Relaxed structures from a DFT study of these cases:
- pseudomorphic Zn on Pd(110)
- Zn (P63/mmc)

They can include metastable forms and reference structures, such as a clean host or a free molecule. Learned potentials proposed many of the starting structures, and made any amorphous part.

Whole layers (Pd11Zn, net moment 3.8 μB), relaxed in r2SCAN+rVV10 with the first 3 atoms held:
12
Lattice="2.7509 0 0 0 3.8904 0 0 0 35.8" pbc="T T F"
Pd 0 0 2
Pd 1.375 1.945 3.376
Pd 0 0 4.751
Pd 1.375 1.945 6.14
Pd 0 0 7.503
Pd 1.375 1.945 8.889
Pd 0 0 10.263
Pd 1.375 1.945 11.639
Pd 0 0 13.036
Pd 1.375 1.945 14.402
Pd 0 0 15.945
Zn 1.375 1.945 16.913

Whole layers (Pd11Zn), relaxed in PBEsol with the first 3 atoms held:
12
Lattice="2.7403 0 0 0 3.8754 0 0 0 35.6618" pbc="T T F"
Pd 0 0 1.992
Pd 1.37 1.938 3.362
Pd 0 0 4.733
Pd 1.37 1.938 6.111
Pd 0 0 7.471
Pd 1.37 1.938 8.847
Pd 0 0 10.215
Pd 1.37 1.938 11.584
Pd 0 0 12.974
Pd 1.37 1.938 14.329
Pd 0 0 15.852
Zn 1.37 1.938 16.842

Whole layers (Pd11Zn), relaxed in rev-vdW-DF2 with the first 3 atoms held:
12
Lattice="2.769 0 0 0 3.916 0 0 0 36.0356" pbc="T T F"
Pd 0 0 2.013
Pd 1.385 1.958 3.398
Pd 0 0 4.782
Pd 1.385 1.958 6.177
Pd 0 0 7.551
Pd 1.385 1.958 8.941
Pd 0 0 10.324
Pd 1.385 1.958 11.708
Pd 0 0 13.113
Pd 1.385 1.958 14.484
Pd 0 0 16.025
Zn 1.385 1.958 17.028

Whole layers (Pd11Zn, net moment 2.5 μB), relaxed in RPBE with the first 3 atoms held:
12
Lattice="2.8144 0 0 0 3.9801 0 0 0 36.6255" pbc="T T F"
Pd 0 0 2.046
Pd 1.407 1.99 3.453
Pd 0 0 4.86
Pd 1.407 1.99 6.279
Pd 0 0 7.673
Pd 1.407 1.99 9.088
Pd 0 0 10.493
Pd 1.407 1.99 11.899
Pd 0 0 13.327
Pd 1.407 1.99 14.723
Pd 0 0 16.305
Zn 1.407 1.99 17.297

Whole layers (Pd11Zn2), relaxed in PBEsol with the first 3 atoms held:
13
Lattice="2.7403 0 0 0 3.8754 0 0 0 35.6618" pbc="T T F"
Pd 0 0 1.992
Pd 1.37 1.938 3.362
Pd 0 0 4.733
Pd 1.37 1.938 6.11
Pd 0 0 7.475
Pd 1.37 1.938 8.848
Pd 2.74 0 10.218
Pd 1.37 1.938 11.593
Pd 2.74 0 12.973
Pd 1.37 1.938 14.344
Pd 2.74 0 15.788
Zn 1.369 1.938 16.937
Zn 2.738 0 18.328

Whole layers (Pd11Zn2), relaxed in rev-vdW-DF2 with the first 3 atoms held:
13
Lattice="2.769 0 0 0 3.916 0 0 0 36.0356" pbc="T T F"
Pd 0 0 2.013
Pd 1.385 1.958 3.398
Pd 0 0 4.782
Pd 1.384 1.958 6.175
Pd 2.768 0 7.554
Pd 1.383 1.958 8.941
Pd 2.768 0 10.326
Pd 1.383 1.958 11.714
Pd 2.767 0 13.112
Pd 1.383 1.958 14.492
Pd 2.768 0 15.971
Zn 1.383 1.958 17.089
Zn 0 0 18.572

Whole layers (Pd11Zn2, net moment 2.6 μB), relaxed in RPBE with the first 3 atoms held:
13
Lattice="2.8144 0 0 0 3.9801 0 0 0 36.6255" pbc="T T F"
Pd 0 0 2.046
Pd 1.407 1.99 3.453
Pd 0 0 4.86
Pd 1.407 1.99 6.279
Pd 0 0 7.678
Pd 1.408 1.99 9.089
Pd 0.001 0 10.498
Pd 1.408 1.99 11.908
Pd 0.001 0 13.33
Pd 1.408 1.99 14.735
Pd 0.001 0 16.247
Zn 1.408 1.99 17.362
Zn 0.004 0 18.888

Whole layers (Pd11Zn2, net moment 3.8 μB), relaxed in r2SCAN+rVV10 with the first 3 atoms held:
13
Lattice="2.7509 0 0 0 3.8904 0 0 0 35.8" pbc="T T F"
Pd 0 0 2
Pd 1.375 1.945 3.376
Pd 0 0 4.751
Pd 1.375 1.945 6.139
Pd 0 0 7.506
Pd 1.375 1.945 8.887
Pd 0 0 10.267
Pd 1.375 1.945 11.641
Pd 0 0 13.044
Pd 1.375 1.945 14.392
Pd 0 0 15.962
Zn 1.375 1.945 16.882
Zn 1.375 0 18.447

Whole layers (Pd11Zn2, net moment 4 μB), relaxed in r2SCAN+rVV10 with the first 3 atoms held:
13
Lattice="2.7509 0 0 0 3.8904 0 0 0 35.8" pbc="T T F"
Pd 0 0 2
Pd 1.375 1.945 3.376
Pd 0 0 4.751
Pd 1.375 1.945 6.14
Pd 0 0 7.507
Pd 1.375 1.945 8.89
Pd 0 0 10.264
Pd 1.375 1.945 11.647
Pd 0 0 13.023
Pd 1.375 1.945 14.425
Pd 0 0 15.781
Zn 0 1.945 17.314
Zn 1.375 0 18.069

Whole layers (Pd11Zn2, net moment 3.9 μB), relaxed in r2SCAN+rVV10 with the first 3 atoms held:
13
Lattice="2.7509 0 0 0 3.8904 0 0 0 35.8" pbc="T T F"
Pd 0 0 2
Pd 1.375 1.945 3.376
Pd 0 0 4.751
Pd 1.375 1.945 6.139
Pd 0 0 7.505
Pd 1.375 1.945 8.89
Pd 0 0 10.26
Pd 1.375 1.945 11.649
Pd 0 0 13.019
Pd 1.375 1.945 14.444
Pd 0 0 15.765
Zn 0 1.945 17.151
Zn 0 0 18.665

Whole layers (Pd11Zn2, net moment 3.8 μB), relaxed in r2SCAN+rVV10 with the first 3 atoms held:
13
Lattice="2.7509 0 0 0 3.8904 0 0 0 35.8" pbc="T T F"
Pd 0 0 2
Pd 1.375 1.945 3.376
Pd 0 0 4.751
Pd 1.375 1.945 6.139
Pd 0 0 7.507
Pd 1.376 1.945 8.889
Pd 0.001 0 10.266
Pd 1.376 1.945 11.648
Pd 0 0 13.035
Pd 1.375 1.945 14.417
Pd 0 0 15.869
Zn 1.375 1.945 17.013
Zn 0 0 18.399

Whole layers (Pd11Zn3), relaxed in PBEsol with the first 3 atoms held:
14
Lattice="2.7403 0 0 0 3.8754 0 0 0 35.6618" pbc="T T F"
Pd 0 0 1.992
Pd 1.37 1.938 3.362
Pd 0 0 4.733
Pd 1.371 1.938 6.112
Pd 0.001 0 7.473
Pd 1.372 1.938 8.846
Pd 0.002 0 10.222
Pd 1.372 1.938 11.582
Pd 0.002 0 12.985
Pd 1.373 1.938 14.317
Pd 0.003 0 15.895
Zn 1.373 1.938 16.79
Zn 1.374 0 18.448
Zn 0.004 1.938 19.269

Whole layers (Pd11Zn3), relaxed in rev-vdW-DF2 with the first 3 atoms held:
14
Lattice="2.769 0 0 0 3.916 0 0 0 36.0356" pbc="T T F"
Pd 0 0 2.013
Pd 1.385 1.958 3.398
Pd 0 0 4.782
Pd 1.386 1.958 6.178
Pd 0.003 0 7.552
Pd 1.389 1.958 8.939
Pd 0.006 0 10.33
Pd 1.391 1.958 11.704
Pd 0.008 0 13.122
Pd 1.393 1.958 14.467
Pd 0.008 0 16.07
Zn 1.392 1.958 16.963
Zn 1.399 0 18.657
Zn 0.015 1.958 19.555

Whole layers (Pd11Zn3, net moment 2.5 μB), relaxed in RPBE with the first 3 atoms held:
14
Lattice="2.8144 0 0 0 3.9801 0 0 0 36.6255" pbc="T T F"
Pd 0 0 2.046
Pd 1.407 1.99 3.453
Pd 0 0 4.86
Pd 1.408 1.99 6.281
Pd 0.002 0 7.675
Pd 1.41 1.99 9.086
Pd 0.004 0 10.502
Pd 1.412 1.99 11.898
Pd 0.005 0 13.341
Pd 1.413 1.99 14.71
Pd 0.006 0 16.355
Zn 1.414 1.99 17.238
Zn 1.409 0 18.977
Zn 0.002 1.99 19.889

Whole layers (Pd11Zn3, net moment 3.8 μB), relaxed in r2SCAN+rVV10 with the first 3 atoms held:
14
Lattice="2.7509 0 0 0 3.8904 0 0 0 35.8" pbc="T T F"
Pd 0 0 2
Pd 1.375 1.945 3.376
Pd 0 0 4.751
Pd 1.375 1.945 6.142
Pd 0 0 7.506
Pd 1.375 1.945 8.889
Pd 0 0 10.271
Pd 1.375 1.945 11.64
Pd 0 0 13.048
Pd 1.375 1.945 14.398
Pd 0 0 15.935
Zn 1.375 1.945 16.91
Zn 0 0 18.559
Zn 1.376 1.945 19.579

Whole layers (Pd11Zn3, net moment 3.8 μB), relaxed in r2SCAN+rVV10 with the first 3 atoms held:
14
Lattice="2.7509 0 0 0 3.8904 0 0 0 35.8" pbc="T T F"
Pd 0 0 2
Pd 1.375 1.945 3.376
Pd 0 0 4.751
Pd 1.375 1.945 6.142
Pd 0 0 7.508
Pd 1.375 1.945 8.888
Pd 0 0 10.272
Pd 1.375 1.945 11.641
Pd 0 0 13.051
Pd 1.375 1.945 14.391
Pd 0 0 15.985
Zn 1.375 1.945 16.868
Zn 1.375 0 18.391
Zn 1.375 1.945 19.909

Whole layers (Pd11Zn3, net moment 3.8 μB), relaxed in r2SCAN+rVV10 with the first 3 atoms held:
14
Lattice="2.7509 0 0 0 3.8904 0 0 0 35.8" pbc="T T F"
Pd 0 0 2
Pd 1.375 1.945 3.376
Pd 0 0 4.751
Pd 1.375 1.945 6.142
Pd 2.749 0 7.505
Pd 1.373 1.945 8.888
Pd 2.747 0 10.27
Pd 1.371 1.945 11.637
Pd 2.746 0 13.048
Pd 1.37 1.945 14.389
Pd 2.744 0 15.988
Zn 1.369 1.945 16.858
Zn 1.369 0 18.527
Zn 2.744 1.945 19.325

Whole layers (Pd11Zn3, net moment 4 μB), relaxed in r2SCAN+rVV10 with the first 3 atoms held:
14
Lattice="2.7509 0 0 0 3.8904 0 0 0 35.8" pbc="T T F"
Pd 0 0 2
Pd 1.375 1.945 3.376
Pd 0 0 4.751
Pd 1.375 1.945 6.142
Pd 0 0 7.507
Pd 1.375 1.945 8.891
Pd 0 0 10.268
Pd 1.375 1.945 11.649
Pd 0 0 13.027
Pd 1.375 1.945 14.429
Pd 0 0 15.781
Zn 0 1.945 17.211
Zn 1.375 0 18.142
Zn 1.375 1.945 19.831

Whole layers (Pd11Zn3, net moment 3.8 μB), relaxed in r2SCAN+rVV10 with the first 3 atoms held:
14
Lattice="2.7509 0 0 0 3.8904 0 0 0 35.8" pbc="T T F"
Pd 0 0 2
Pd 1.375 1.945 3.376
Pd 0 0 4.751
Pd 1.375 1.945 6.142
Pd 0 0 7.505
Pd 1.375 1.945 8.89
Pd 0 0 10.266
Pd 1.375 1.945 11.646
Pd 0 0 13.026
Pd 1.375 1.945 14.432
Pd 0 0 15.765
Zn 0 1.945 17.092
Zn 0 0 18.725
Zn 1.375 1.945 19.553

Whole layers (Pd11Zn3, net moment 4 μB), relaxed in r2SCAN+rVV10 with the first 3 atoms held:
14
Lattice="2.7509 0 0 0 3.8904 0 0 0 35.8" pbc="T T F"
Pd 0 0 2
Pd 1.375 1.945 3.376
Pd 0 0 4.751
Pd 1.375 1.945 6.141
Pd 0 0 7.506
Pd 1.375 1.945 8.889
Pd 0 0 10.266
Pd 1.375 1.945 11.648
Pd 0 0 13.023
Pd 1.375 1.945 14.432
Pd 0 0 15.766
Zn 0 1.945 17.116
Zn 0 0 18.588
Zn 0 1.945 20.133

Whole layers (Pd11Zn, net moment 3.7 μB), relaxed in r2SCAN+rVV10 with the first 3 atoms held:
12
Lattice="2.7509 0 0 0 3.8904 0 0 0 35.8" pbc="T T F"
Pd 0 0 2
Pd 1.375 1.945 3.376
Pd 0 0 4.751
Pd 1.375 1.945 6.14
Pd 0 0 7.508
Pd 1.375 1.945 8.893
Pd 0 0 10.269
Pd 1.375 1.945 11.657
Pd 0 0 13.041
Pd 1.375 1.945 14.408
Zn 0 0 15.749
Pd 1.375 1.945 16.995

Whole layers (Pd11Zn), relaxed in PBEsol with the first 3 atoms held:
12
Lattice="2.7403 0 0 0 3.8754 0 0 0 35.6618" pbc="T T F"
Pd 0 0 1.992
Pd 1.37 1.938 3.362
Pd 0 0 4.733
Pd 1.37 1.938 6.111
Pd 0 0 7.476
Pd 1.37 1.938 8.852
Pd 0 0 10.221
Pd 1.37 1.938 11.601
Pd 0 0 12.976
Pd 1.37 1.938 14.33
Zn 0 0 15.681
Pd 1.37 1.938 16.909

Whole layers (Pd11Zn), relaxed in rev-vdW-DF2 with the first 3 atoms held:
12
Lattice="2.769 0 0 0 3.916 0 0 0 36.0356" pbc="T T F"
Pd 0 0 2.013
Pd 1.385 1.958 3.398
Pd 0 0 4.782
Pd 1.385 1.958 6.176
Pd 0 0 7.555
Pd 1.385 1.958 8.946
Pd 0 0 10.329
Pd 1.385 1.958 11.724
Pd 0 0 13.113
Pd 1.385 1.958 14.485
Zn 0 0 15.845
Pd 1.385 1.958 17.095

Whole layers (Pd11Zn, net moment 2.4 μB), relaxed in RPBE with the first 3 atoms held:
12
Lattice="2.8144 0 0 0 3.9801 0 0 0 36.6255" pbc="T T F"
Pd 0 0 2.046
Pd 1.407 1.99 3.453
Pd 0 0 4.86
Pd 1.407 1.99 6.28
Pd 0 0 7.679
Pd 1.407 1.99 9.093
Pd 0 0 10.5
Pd 1.407 1.99 11.92
Pd 0 0 13.331
Pd 1.407 1.99 14.732
Zn 0 0 16.101
Pd 1.407 1.99 17.379
